Relaxed point defects in CNbTa (P3m1)

Each is one defect in a periodic cell, named by the atoms that it adds and removes. Nearby atoms may have rearranged, and its site needn't be the most stable one. Unless it was free, the lattice is the bulk crystal's, which may come from another functional.

One C vacancy (C17Nb18Ta18), relaxed in r2SCAN:
53
Lattice="-4.6822 -8.1098 0 9.3644 0 0 0 0 9.9274" pbc="T T T"
C 0 -5.407 0.002
Nb 3.122 -3.604 1.249
Nb 6.243 -3.604 1.249
Nb 4.682 -0.901 1.249
Nb -1.575 -6.316 1.256
Nb 1.575 -6.316 1.256
Nb 4.682 -6.273 1.29
Nb 0 -3.588 1.256
Nb 1.591 -0.918 1.29
Nb 7.774 -0.918 1.29
Ta -3.125 -7.211 3.723
Ta 0 -7.21 3.719
Ta 3.125 -7.211 3.723
Ta -1.562 -4.505 3.719
Ta 1.562 -4.505 3.719
Ta 4.682 -4.503 3.711
Ta 0 -1.798 3.723
Ta 3.123 -1.803 3.711
Ta 6.241 -1.803 3.711
C 0 -5.407 4.948
C -3.123 -5.408 4.957
C 3.123 -5.408 4.957
C -1.56 -2.701 4.957
C 1.56 -2.701 4.957
C 4.682 -2.703 4.963
C 0 0 4.957
C 3.119 -0.001 4.957
C 6.245 -0.001 4.957
Nb -1.558 -6.306 6.233
Nb 1.558 -6.306 6.233
Nb 4.682 -6.311 6.221
Nb 0 -3.607 6.233
Nb 3.12 -3.605 6.225
Nb 6.244 -3.605 6.225
Nb 1.558 -0.899 6.221
Nb 4.682 -0.899 6.225
Nb 7.807 -0.899 6.221
Ta -3.095 -7.193 8.657
Ta 0 -7.208 8.695
Ta 3.095 -7.193 8.657
Ta -1.56 -4.506 8.695
Ta 1.56 -4.506 8.695
Ta 4.682 -4.52 8.688
Ta 0 -1.833 8.657
Ta 3.109 -1.795 8.688
Ta 6.255 -1.795 8.688
C -3.126 -5.415 9.92
C 3.126 -5.415 9.92
C -1.556 -2.695 9.92
C 1.556 -2.695 9.92
C 4.682 -2.703 9.91
C 3.112 0 9.92
C 6.252 0 9.92
